Relaxed surfaces of Ra8In8O19 (Cm)

Miller indices refer to the conventional cell with roughly a = 8.7 Å, b = 16.6 Å, c = 8.5 Å, beta = 91.8°. A slab's termination, or an adsorbate's site, needn't be the most stable one. Unless it was free, the lattice is the bulk crystal's, which may come from another functional.

A (010) slab (16 In, 38 O and 16 Ra atoms), relaxed in r2SCAN with the first 28 atoms held:
70
Lattice="8.5912 0 0 -0.2004 8.7795 0 0 0 30.8397" pbc="T T F"
Ra 8.561 0.059 12.247
Ra 4.185 4.407 12.167
Ra 8.421 4.538 12.226
O 2.226 1.981 12.577
O 6.033 2.46 12.557
O 6.387 6.378 12.618
O 1.749 6.905 12.646
O 6.761 0.056 14.495
In 6.566 2.108 14.495
In 1.886 2.59 14.495
O 8.448 2.935 14.495
O 2.703 4.476 14.495
In 2.664 6.566 14.495
In 5.657 6.959 14.495
O 1.749 6.905 16.345
O 2.226 1.981 16.413
O 6.033 2.46 16.433
O 6.387 6.378 16.372
Ra 8.561 0.059 16.743
Ra 4.185 4.407 16.823
Ra 8.421 4.538 16.764
Ra 4.223 0.213 16.868
O 6.427 0.09 18.555
O 8.49 2.321 18.598
O 2.013 4.488 18.568
In 1.932 6.687 18.628
O 4.089 6.695 18.562
In 6.253 6.676 18.627
O 6.476 2.089 8.102
O 1.888 2.483 8.107
O 2.048 6.5 8.141
O 6.134 6.836 8.14
Ra 4.337 0.034 8.287
Ra 8.485 0.13 8.343
Ra -0.079 4.459 8.331
Ra 4.072 4.541 8.33
O 2.132 0.102 10.179
In 2.029 2.287 10.218
O 4.191 2.291 10.191
In 6.359 2.3 10.213
O 6.33 4.477 10.185
In 1.95 6.692 10.268
In 6.25 6.663 10.267
O 8.396 6.725 10.305
O 6.404 0.093 10.409
O 1.997 4.484 10.429
O 4.098 6.687 10.417
O 8.489 2.284 10.468
Ra 4.222 0.204 12.059
In 2.052 2.264 18.698
In 6.338 2.317 18.692
O 2.099 0.068 18.831
O 4.192 2.288 18.79
O 6.338 4.506 18.83
O 8.398 6.699 18.803
Ra 8.407 0.18 20.535
Ra -0.022 4.373 20.519
Ra 4.273 0.123 20.626
Ra 4.171 4.492 20.629
O 6.429 2.166 20.917
O 1.943 2.379 20.924
O 6.062 6.967 20.924
O 2.066 6.337 21.037
In 6.644 6.303 22.74
In 1.653 7.236 22.782
O 5.919 4.484 22.928
O 2.808 0.175 23.018
In 2.033 2.174 23.061
In 6.431 2.409 23.06
O 8.289 7.307 23.235

A (010) slab (16 In, 38 O and 16 Ra atoms), relaxed in r2SCAN with the first 28 atoms held:
70
Lattice="8.5912 0 0 -0.2004 8.7795 0 0 0 32.5706" pbc="T T F"
O 1.849 2.515 13.942
O 6.487 1.988 13.97
O 2.126 6.371 14.011
O 5.933 6.85 14.031
Ra 8.461 4.448 14.341
Ra 4.285 0.017 14.421
Ra 8.522 0.148 14.362
Ra 4.122 4.603 14.466
O 2.114 0.098 16.166
In 2.033 2.297 16.226
O 4.189 2.305 16.16
In 6.353 2.287 16.225
O 6.327 4.48 16.153
O 8.389 6.711 16.196
In 1.932 6.687 16.345
In 6.253 6.676 16.345
O 6.427 0.09 16.417
O 8.49 2.321 16.374
O 2.013 4.488 16.405
O 4.089 6.695 16.41
Ra 4.223 0.213 18.104
Ra 4.185 4.407 18.149
Ra 8.561 0.059 18.23
Ra 8.421 4.538 18.208
O 6.033 2.46 18.54
O 2.226 1.981 18.56
O 6.387 6.378 18.601
O 1.749 6.905 18.628
In 5.787 2.876 6.81
O 3.783 3.455 7.427
O 6.864 4.373 7.989
O 1.394 0.657 8.075
In 2.261 2.392 8.08
O 6.74 5.728 8.598
Ra 7.688 8.413 9.403
Ra 3.381 8.472 9.527
Ra 4.469 4.815 9.684
Ra 8.428 4.211 10.098
O 2.277 2.831 10.153
O 2.246 6.228 10.247
O 7.109 1.833 10.582
O 5.339 7.366 10.587
O 8.304 7.076 11.815
O 6.351 4.468 11.944
O 2.605 0.108 11.969
In 5.821 2.397 12.044
In 2.855 2.166 12.091
In 6.347 6.536 12.104
In 1.746 6.924 12.087
In 6.447 2.146 20.467
In 1.847 2.534 20.484
In 2.755 6.555 20.48
In 5.721 6.787 20.526
O 6.451 0.079 20.627
O 2.504 4.498 20.601
O 8.405 2.686 20.756
O 5.439 2.976 21.983
O 7.008 6.223 21.988
O 2.347 1.838 22.323
O 2.177 7.22 22.417
Ra 8.328 8.601 22.472
Ra 4.57 0.426 22.886
Ra 3.481 4.083 23.043
Ra 7.788 4.023 23.167
O 6.841 1.339 23.973
O 1.293 5.046 24.496
In 2.16 6.782 24.49
O 6.764 8.762 24.582
O 3.683 7.845 25.144
In 5.687 7.265 25.76

A (130) slab (24 In, 57 O and 24 Ra atoms), relaxed in r2SCAN with the first 39 atoms held:
105
Lattice="8.5912 0 0 -0.3006 15.6118 0 0 0 29.902" pbc="T T F"
O 6.227 5.301 12.459
In 2.463 12.944 12.512
O 1.913 5.173 12.675
In 5.456 13.276 12.723
O 2.126 1.901 13.147
Ra 3.984 9.872 13.316
Ra 8.221 10.015 13.337
O 5.933 2.316 13.387
O 8.289 7.16 13.693
O 6.36 14.859 13.73
In 1.832 7.06 13.805
In 6.153 7.051 13.8
O 3.988 7.031 13.865
O 6.186 11.778 13.994
Ra 4.085 4.167 14.103
Ra 8.321 4.246 14.223
O 1.549 12.237 14.254
In 6.466 0.978 14.833
O 1.813 9.004 14.831
O 6.127 8.862 15.039
In 1.786 1.385 15.092
O 8.348 1.676 15.277
O 6.286 5.588 15.543
Ra 8.16 13.654 15.628
O 1.649 6.018 15.849
Ra 3.822 13.717 15.817
O 3.888 10.869 16.012
O 2.603 2.976 16.105
In 1.732 10.827 16.063
In 6.052 10.818 16.057
O 8.189 10.767 16.201
O 1.825 15.453 16.382
Ra 3.922 8.06 16.528
Ra 8.26 7.862 16.551
O 5.933 0.234 16.656
In 2.564 4.738 17.227
O 6.026 12.707 17.174
In 5.557 5.07 17.438
O 1.713 12.579 17.39
In 6.272 5.854 7.824
O 1.598 13.561 8.154
O 1.795 10.416 8.561
Ra 8.432 2.703 8.748
Ra 4.006 2.783 8.718
Ra 3.707 12.142 8.761
Ra 8.174 12.071 8.9
O 5.836 10.711 8.951
O 7.967 15.501 9.04
O 3.963 15.417 9.052
O 6.258 4.339 9.348
O 6.394 7.288 9.286
In 1.663 15.152 9.317
In 5.968 15.286 9.432
O 1.843 4.391 9.505
O 1.985 1.495 10.021
In 6.39 9.184 10.111
O 6.242 1.575 10.342
In 1.692 9.638 10.384
O 8.249 9.948 10.675
Ra 8.436 6.302 10.929
Ra 4.094 6.368 10.949
O 6.194 13.753 10.854
O 4.068 3.41 11.321
O 2.693 11.293 11.295
In 1.915 3.452 11.39
In 6.235 3.452 11.394
O 1.634 14.45 11.404
O 8.372 3.29 11.494
O 2.048 8.077 11.66
Ra 8.447 0.496 11.93
Ra 4.09 0.691 11.877
O 5.865 8.407 11.973
O 1.889 9.544 17.802
Ra 4.105 1.609 18.019
Ra 8.329 1.707 17.975
O 5.966 9.828 17.982
O 8.099 14.604 18.442
O 6.367 3.468 18.459
In 5.976 14.341 18.49
In 1.653 14.37 18.51
O 3.819 14.443 18.545
O 1.538 3.743 18.748
O 6.134 6.552 18.7
Ra 8.24 11.357 18.916
Ra 3.884 11.393 18.957
O 2.095 6.602 19.147
In 6.134 8.481 19.515
In 1.871 8.58 19.649
O 2.034 0.593 19.667
O 8.182 8.389 19.758
O 6.155 0.837 19.996
Ra 8.326 5.523 20.02
O 4.209 8.519 20.198
O 5.976 13.498 20.411
In 1.897 2.541 20.456
O 1.606 13.39 20.519
In 6.214 2.809 20.596
O 1.762 10.392 20.629
O 3.879 2.846 20.784
Ra 4.111 5.792 20.788
O 8.505 2.394 20.915
Ra 8.027 15.125 21.143
Ra 3.887 14.992 21.155
O 6.297 4.613 21.433
In 1.686 11.876 22.035

A (11-1) slab (16 In, 38 O and 16 Ra atoms), relaxed in r2SCAN with the first 26 atoms held:
70
Lattice="9.4647 0 0 -3.9831 11.4726 0 0 0 27.5504" pbc="T T F"
In 4.575 8.267 11.744
O 4.587 1.735 11.977
In 6.572 2.206 12.018
O 2.635 7.505 11.963
O 1.594 2.219 12.29
O 0.639 5.092 12.27
O -0.413 7.943 12.303
O -1.392 10.831 12.265
Ra 7.41 5.836 13.14
Ra -0.012 0.135 13.208
O 7.985 2.914 13.309
O 5.961 8.659 13.267
In 0.736 3.583 13.784
In -1.366 9.271 13.766
O 0.768 10.113 14.241
Ra 3.342 1.195 14.318
O 2.862 4.289 14.311
Ra 1.413 7 14.399
O -1.241 7.725 15.244
O 0.775 2.014 15.264
O -0.231 4.871 15.285
O -2.216 10.603 15.306
In 2.316 10.53 15.503
O 6.139 5.426 15.596
O 4.201 11.305 15.587
In 4.334 4.39 15.794
O 5.258 4.998 8.102
O 3.208 11.062 8.232
Ra 5.052 2.363 8.524
Ra 3.446 6.838 8.486
In 1.463 10.172 8.551
O 1.075 8.38 9.326
O -0.022 11.219 9.418
O 2.853 2.627 9.63
In 6.583 5.418 9.562
O 1.884 5.456 9.679
O 0.813 0.168 9.937
O -1.124 6.318 9.9
In 4.467 10.742 9.947
Ra 0.276 3.331 10.034
Ra -1.745 9.014 10.083
O 6.707 3.501 10.394
In 2.636 0.966 10.818
O 5.327 6.572 10.795
In 0.769 6.729 10.881
O 7.402 0.407 11.392
Ra 3.466 4.441 11.64
Ra 1.368 10.188 11.803
Ra 7.527 2.603 15.772
Ra 5.412 8.351 15.937
O 2.674 8.711 16.419
In 0.757 0.426 16.732
In -1.405 6.096 16.685
O 5.524 0.25 17.061
O 3.43 5.553 17.303
Ra 1.173 3.864 17.514
Ra -0.902 9.445 17.542
O 2.486 1.332 17.64
In 4.424 1.963 17.57
O 0.465 6.705 17.616
In 2.359 7.262 17.915
O -2.527 7.354 17.893
O -3.449 10.233 17.897
O 7.874 4.425 18.111
O 8.78 1.559 18.243
Ra 3.725 10.482 18.801
In 7.363 2.718 19.035
Ra 5.412 5.905 19.181
O 3.61 7.9 19.345
O 5.405 2.649 19.364

A (110) slab (16 In, 38 O and 16 Ra atoms), relaxed in r2SCAN with the first 31 atoms held:
70
Lattice="8.5912 0 0 -0.1002 9.4642 0 0 0 31.3873" pbc="T T F"
In 6.366 5.05 12.533
O 6.227 0.517 12.628
O 1.913 0.298 12.752
In 1.685 5.273 12.96
O 2.025 3.292 13.31
O 8.247 5.433 13.266
Ra 3.984 8.179 13.489
Ra 8.221 8.187 13.633
O 5.833 3.496 13.744
O 8.289 1.514 14.625
O 2.503 6.148 14.631
O 3.988 1.316 14.71
In 1.832 1.371 14.672
In 6.153 1.366 14.664
O 6.186 8.693 15.445
Ra 3.984 4.053 15.649
Ra 8.221 4.166 15.738
O 1.549 8.913 15.925
O 1.813 2.545 16.53
In 2.463 7.118 16.482
O 6.127 2.319 16.64
In 5.456 7.3 16.831
O 6.186 5.368 17.186
Ra 8.26 0.699 17.453
Ra 3.922 0.881 17.531
O 1.549 5.636 17.641
In 1.732 3.512 18.506
In 6.052 3.508 18.497
O 3.888 3.574 18.483
O 6.36 8.17 18.493
O 8.189 3.392 18.597
Ra 8.38 0.004 8.107
O 1.874 4.705 8.584
In 2.715 2.968 8.838
O 6.45 7.737 8.932
O 1.64 7.994 8.856
In 5.555 2.898 9.224
Ra 3.884 6.662 9.287
O 6.69 1.317 9.59
O 1.683 1.539 9.788
Ra 8.475 6.128 9.81
O 6.426 4.148 10.606
In 6.143 8.83 10.728
In 1.86 8.927 10.729
O 3.997 9.023 10.779
O 8.31 8.844 10.925
O 2.111 6.642 11.512
Ra 8.351 2.092 11.79
O 5.883 6.944 12.026
Ra 4.009 2.047 12.064
O 1.89 1.375 19.301
Ra 8.142 6.234 19.281
Ra 3.863 6.145 19.592
O 5.729 1.556 19.83
O 6.039 4.724 20.259
In 6.271 9.135 20.373
O 1.766 4.377 20.528
O 1.743 7.482 20.514
In 1.597 0.029 20.846
O 8.164 0.218 21.143
Ra 7.992 2.895 21.435
Ra 3.91 2.841 21.497
O 5.565 7.588 21.598
In 1.558 5.925 21.959
In 6.099 5.603 22.223
O 8.187 5.729 22.229
O 2.862 0.519 22.374
O 3.431 5.932 22.698
O 5.922 3.775 23.002
Ra 4.004 8.243 23.562

A (010) slab (32 In, 76 O and 32 Ra atoms), relaxed in r2SCAN:
140
Lattice="8.7818 0 0 0.3921 17.178 0 0 0 32.6892" pbc="T T F"
O 0.33 10.914 7.816
O 4.713 10.911 7.791
In 2.519 11.291 7.848
O 4.77 15.227 7.789
In 6.919 11.288 7.879
In 2.97 14.246 7.855
In 6.563 14.248 7.919
O 6.894 6.717 9.648
O 6.578 2.02 9.677
O 2.392 2.289 9.673
O 2.299 6.389 9.683
O 2.316 14.991 9.661
O 7.233 15.091 9.673
Ra 4.475 0.148 9.83
O 2.558 10.81 9.845
Ra 8.782 0.131 9.938
Ra 4.476 4.273 9.879
Ra 0.256 4.396 9.899
Ra 0.262 8.589 9.87
Ra 4.708 8.578 9.895
O 6.859 10.719 9.856
Ra 0.361 12.851 10.203
Ra 4.725 12.662 10.326
In 2.31 2.202 11.749
In 6.808 6.46 11.697
In 6.672 2.199 11.751
In 2.406 6.442 11.757
O 2.266 0.025 11.94
O 0.104 2.166 11.893
O 6.729 4.334 11.919
O 4.608 6.399 11.896
O 4.783 15.004 11.881
In 2.588 15.074 11.88
In 6.997 15.073 11.946
O 6.657 0.015 12.007
O 4.489 2.194 12.029
O 0.201 6.435 12.047
O 2.502 8.588 12.017
O 0.32 10.712 12.036
O 6.922 12.898 12.014
O 2.351 4.321 12.091
O 6.852 8.595 12.136
In 2.504 10.703 12.062
In 6.918 10.709 12.107
O 2.579 12.899 12.088
O 0.414 15.042 12.095
O 4.706 10.764 12.165
Ra 4.459 0.036 13.76
Ra 0.044 0.165 13.771
Ra 4.634 4.34 13.793
Ra 8.842 4.277 13.84
Ra 0.282 8.533 13.801
Ra 4.688 8.411 13.857
Ra 0.307 12.875 13.921
Ra 4.842 12.986 13.944
O 6.753 14.97 14.307
O 6.799 2.389 14.431
O 2.298 10.804 14.403
O 6.999 11.027 14.415
O 2.875 15.139 14.401
O 2.025 2.159 14.535
O 2.623 6.629 14.537
O 6.395 6.282 14.629
In 7.38 15.248 16.246
O 7.769 0.014 16.339
O 4.724 9.792 16.335
In 6.777 10.336 16.339
In 2.822 10.544 16.295
O 0.41 14.151 16.324
In 2.258 15.016 16.279
O 4.528 1.203 16.355
In 6.581 1.747 16.35
In 2.626 1.955 16.394
O 0.214 5.562 16.365
In 2.062 6.427 16.41
In 7.184 6.659 16.443
O 7.965 8.603 16.35
O 6.591 14.871 18.06
O 2.221 10.748 18.154
O 2.819 15.218 18.152
O 2.102 2.215 18.286
O 6.803 2.438 18.275
O 2.679 6.55 18.288
O 6.995 10.978 18.258
O 6.557 6.381 18.382
Ra 4.646 4.397 18.745
Ra 0.111 4.286 18.768
Ra 9.038 12.866 18.849
Ra 4.884 17 18.832
Ra 4.655 8.625 18.929
Ra 0.24 8.754 18.919
Ra 4.831 12.929 18.896
Ra 0.478 17.122 18.888
O 4.51 2.175 20.524
O 6.656 0.006 20.554
In 2.308 2.114 20.627
In 6.722 2.12 20.582
O 2.383 4.31 20.601
O 0.218 6.453 20.594
O 2.547 12.91 20.598
O 0.397 15.024 20.642
O 2.306 -0.001 20.672
O 0.123 2.123 20.653
O 6.726 4.309 20.676
In 6.801 6.484 20.743
O 2.462 8.614 20.749
O 6.853 8.604 20.682
O 4.685 10.783 20.66
O 4.587 6.415 20.808
In 2.392 6.485 20.809
O 0.3 10.755 20.796
O 6.925 12.923 20.77
O 4.804 14.988 20.793
In 2.506 10.791 20.94
In 6.868 10.788 20.938
In 2.603 15.031 20.933
In 7.004 15.049 20.992
Ra 4.529 4.073 22.363
Ra 0.165 4.262 22.486
Ra 0.066 0 22.819
O 6.663 2.13 22.834
O 2.362 2.221 22.844
Ra 8.978 8.72 22.751
Ra 4.672 12.862 22.811
Ra 0.452 12.985 22.79
Ra 4.904 17.167 22.794
Ra 4.671 8.737 22.859
O 2.12 6.402 23.029
O 7.036 6.502 23.016
O 6.774 10.609 23.012
O 2.588 10.878 23.017
O 2.495 14.978 23.007
O 7.09 15.306 23.041
In 2.323 2.702 24.841
In 6.723 2.699 24.81
In 2.774 5.657 24.834
In 6.367 5.659 24.771
O 0.134 2.325 24.873
O 4.517 2.322 24.898
O 4.574 6.638 24.901
